Relaxed crystal structures

Dy5As4S (I4/m), relaxed in r2SCAN:
{"group": "I4/m", "cell": {"a": 9.089, "c": 5.746}, "sites": [["Dy", "2a", 0, 0, 0], ["Dy", "8h", 0.1996, 0.3995, 0], ["As", "8h", 0.0995, 0.7012, 0], ["S", "2b", 0, 0, 0.5]]}

Sc8As4S3 (R-3m), relaxed in r2SCAN:
{"group": "R-3m", "cell": {"a": 7.558, "c": 18.313}, "sites": [["Sc", "6c", 0, 0, 0.2501], ["Sc", "18h", 0.4983, 0.5017, 0.2508], ["As", "3b", 0, 0, 0.5], ["As", "9d", 0.5, 0, 0.5], ["S", "9e", 0.5, 0, 0]]}

Pr3As2S (Immm), relaxed in r2SCAN:
{"group": "Immm", "cell": {"a": 4.251, "b": 6.004, "c": 12.725}, "sites": [["Pr", "2a", 0, 0, 0], ["Pr", "4i", 0, 0, 0.3331], ["As", "4j", 0.5, 0, 0.167], ["S", "2d", 0.5, 0, 0.5]]}

Ho4As3S (I4/mmm), relaxed in r2SCAN:
{"group": "I4/mmm", "cell": {"a": 5.704, "c": 11.394}, "sites": [["Ho", "4c", 0, 0.5, 0], ["Ho", "4e", 0, 0, 0.2498], ["As", "2a", 0, 0, 0], ["As", "4d", 0, 0.5, 0.25], ["S", "2b", 0, 0, 0.5]]}
